Relaxed structures from a DFT study of rutile TiO2 with 2 La for Ti and 1 O vacancy in 8 formula units; lowest arrangement found, (001) film at -2% biaxial strain

They can include metastable forms, forms that only their symmetry keeps from distorting, and reference structures, such as a clean host or a free molecule. Many lattices were held, and may come from another functional. Learned potentials proposed many of the starting structures, and made any amorphous part.

A crystal, started in the rutile structure (2 La, 15 O and 6 Ti atoms), relaxed in PBEsol while clamped as a (001) film:
23
Lattice="5.5689 5.555 0.3031 4.4003 -4.3786 0.0056 -5.2199 -0.8747 -6.3766" pbc="T T T"
O 1.198 -3.226 -6.191
O -1.301 2.961 -6.108
Ti 0.248 0.26 -6.049
O 1.521 1.55 -5.876
Ti 2.195 -2.217 -4.868
O 0.604 -1.099 -4.68
O -1.082 0.589 -4.653
O 1.491 3.942 -4.554
O 3.788 1.234 -4.368
Ti 2.405 2.42 -4.199
Ti -0.681 -0.71 -3.263
O 2.73 -1.627 -3.182
O 3.67 3.519 -3.006
La 4.454 -0.196 -2.643
O 1.638 2.028 -2.572
O 2.921 -3.916 -1.996
O 0.541 -1.193 -1.92
Ti 2.068 -2.317 -1.537
Ti 2.877 2.868 -1.242
O 4.29 1.596 -1.074
O 6.165 -0.005 -1.012
O 3.307 -1.563 -0.589
La 4.633 -3.855 -0.206

A crystal, started in the rutile structure (2 La, 15 O and 6 Ti atoms), relaxed in r2SCAN+rVV10 while clamped as a (001) film:
23
Lattice="5.4437 5.3819 0.3686 4.423 -4.3629 -0.0174 -5.1438 -0.7679 -6.5242" pbc="T T T"
O 1.258 -3.204 -6.329
O 3.125 -1.353 -6.196
Ti 0.261 0.246 -6.166
O 1.537 1.516 -5.984
Ti 2.227 -2.191 -4.977
O 0.61 -1.109 -4.788
O -1.046 0.622 -4.75
O 1.44 3.848 -4.584
O 3.767 1.233 -4.438
Ti 2.334 2.329 -4.204
O 2.727 -1.61 -3.282
Ti -0.642 -0.663 -3.345
O 3.566 3.423 -2.996
La 4.445 -0.185 -2.682
O 1.599 1.896 -2.561
O 2.953 -3.887 -2.09
O 0.546 -1.205 -1.992
Ti 2.087 -2.295 -1.618
Ti 2.806 2.77 -1.207
O 6.119 -0.091 -1.002
O 4.267 1.565 -1.047
O 3.316 -1.504 -0.697
La 4.592 -3.92 -0.228

A crystal, started in the rutile structure (2 La, 15 O and 6 Ti atoms), relaxed in LDA while clamped as a (001) film:
23
Lattice="5.4339 5.3653 0.3617 4.3863 -4.321 -0.0101 -5.1223 -0.7852 -6.4201" pbc="T T T"
O 1.236 -3.171 -6.215
Ti 0.254 0.261 -6.062
O -1.27 2.968 -6.112
O 1.524 1.533 -5.885
Ti 2.21 -2.165 -4.9
O 0.616 -1.083 -4.707
O -1.047 0.613 -4.666
O 1.448 3.846 -4.514
O 3.72 1.178 -4.359
Ti 2.33 2.323 -4.15
Ti -0.642 -0.674 -3.288
O 2.704 -1.601 -3.211
O 3.575 3.384 -2.97
La 4.421 -0.208 -2.626
O 1.569 1.932 -2.523
O 2.917 -3.863 -2.043
O 0.552 -1.174 -1.951
Ti 2.069 -2.283 -1.567
Ti 2.8 2.767 -1.208
O 6.098 -0.057 -0.979
O 4.226 1.535 -1.033
O 3.327 -1.531 -0.656
La 4.563 -3.856 -0.218
